Relaxed crystal structures

Li2Pd (P63/mmc), relaxed in r2SCAN:
{"group": "P6_3/mmc", "cell": {"a": 4.324, "c": 5.128}, "sites": [["Li", "2a", 0, 0, 0], ["Pd", "2c", "1/3", "2/3", 0.25], ["Li", "2d", "1/3", "2/3", 0.75]]}

Li5Pd2 (Ibam), relaxed in r2SCAN:
{"group": "Ibam", "cell": {"a": 12.303, "b": 6.482, "c": 5.347}, "sites": [["Pd", "8j", 0.1238, 0.2677, 0], ["Li", "8j", 0.0852, 0.6595, 0], ["Li", "8f", 0.2315, 0, 0.25], ["Li", "4a", 0, 0, 0.25]]}

Li3Pd (Pm-3n), relaxed in r2SCAN:
{"group": "Pm-3n", "cell": {"a": 4.896}, "sites": [["Pd", "2a", 0, 0, 0], ["Li", "6c", 0.25, 0, 0.5]]}

LiPdPb (P63/mmc), relaxed in r2SCAN:
{"group": "P6_3/mmc", "cell": {"a": 4.737, "c": 5.801}, "sites": [["Li", "2a", 0, 0, 0], ["Pd", "2c", "1/3", "2/3", 0.25], ["Pb", "2d", "1/3", "2/3", 0.75]]}

Li7Pd6Pb5 (P-62m), relaxed in r2SCAN:
{"group": "P-62m", "cell": {"a": 8.149, "c": 5.679}, "sites": [["Li", "1a", 0, 0, 0], ["Li", "6i", 0.6701, 0, 0.2528], ["Pb", "2c", "1/3", "2/3", 0], ["Pb", "3g", 0.3287, 0, 0.5], ["Pd", "3f", 0.3256, 0, 0], ["Pd", "1b", 0, 0, 0.5], ["Pd", "2d", "1/3", "2/3", 0.5]]}

Li5Pd6Pb6 (R-3), relaxed in r2SCAN:
{"group": "R-3", "cell": {"a": 8.192, "c": 16.85}, "sites": [["Li", "6c", 0, 0, 0.1591], ["Li", "6c", 0, 0, 0.3354], ["Li", "3b", 0, 0, 0.5], ["Pd", "18f", 0.342, -0.0139, 0.1022], ["Pb", "18f", 0.6868, 0.0109, 0.067]]}

LiPdPb (Cmcm), relaxed in r2SCAN:
{"group": "Cmcm", "cell": {"a": 4.434, "b": 9.038, "c": 5.488}, "sites": [["Li", "4a", 0, 0, 0], ["Pd", "4c", 0, 0.4044, 0.25], ["Pb", "4c", 0, 0.705, 0.25]]}

Li11Pd4 (P-6m2), relaxed in r2SCAN:
{"group": "P-6m2", "cell": {"a": 4.378, "c": 13.06}, "sites": [["Li", "1a", 0, 0, 0], ["Pd", "2g", 0, 0, 0.2021], ["Li", "2g", 0, 0, 0.403], ["Pd", "1c", "1/3", "2/3", 0], ["Li", "2h", "1/3", "2/3", 0.1917], ["Li", "2h", "1/3", "2/3", 0.4027], ["Li", "2i", "2/3", "1/3", 0.0995], ["Li", "2i", "2/3", "1/3", 0.2977], ["Pd", "1f", "2/3", "1/3", 0.5]]}
